Relaxed crystal structures

HoNbC2 (Fd-3m), relaxed in r2SCAN:
{"group": "Fd-3m", "origin": 2, "cell": {"a": 9.424}, "sites": [["Nb", "16c", 0, 0, 0], ["Ho", "16d", 0.5, 0.5, 0.5], ["C", "32e", 0.2402, 0.2402, 0.2402]]}

HoLuNb2C4 (Imma), relaxed in r2SCAN:
{"group": "Imma", "cell": {"a": 6.629, "b": 6.603, "c": 9.36}, "sites": [["Nb", "4a", 0, 0, 0], ["Nb", "4c", 0.25, 0.25, 0.25], ["Ho", "4b", 0, 0, 0.5], ["Lu", "4d", 0.25, 0.25, 0.75], ["C", "8h", 0, 0.0151, 0.2407], ["C", "8i", 0.2307, 0.25, 0.0079]]}

Ho3ScNb4C8 (R-3m), relaxed in r2SCAN:
{"group": "R-3m", "cell": {"a": 6.602, "c": 16.235}, "sites": [["Nb", "3a", 0, 0, 0], ["Nb", "9d", 0.5, 0, 0.5], ["Sc", "3b", 0, 0, 0.5], ["Ho", "9e", 0.5, 0, 0], ["C", "6c", 0, 0, 0.2401], ["C", "18h", 0.1564, -0.1564, 0.0877]]}

HoScNb2C4 (Imma), relaxed in r2SCAN:
{"group": "Imma", "cell": {"a": 6.575, "b": 6.534, "c": 9.269}, "sites": [["Nb", "4a", 0, 0, 0], ["Nb", "4c", 0.25, 0.25, 0.25], ["Ho", "4b", 0, 0, 0.5], ["Sc", "4d", 0.25, 0.25, 0.75], ["C", "8h", 0, 0.0111, 0.2409], ["C", "8i", 0.2309, 0.25, 0.0058]]}

Ho2TaNbC4 (Imma), relaxed in r2SCAN:
{"group": "Imma", "cell": {"a": 6.65, "b": 6.659, "c": 9.414}, "sites": [["Nb", "4a", 0, 0, 0], ["Ta", "4c", 0.25, 0.25, 0.25], ["Ho", "4b", 0, 0, 0.5], ["Ho", "4d", 0.25, 0.25, 0.75], ["C", "8h", 0, 0.0211, 0.2405], ["C", "8i", 0.2309, 0.25, 0.0106]]}
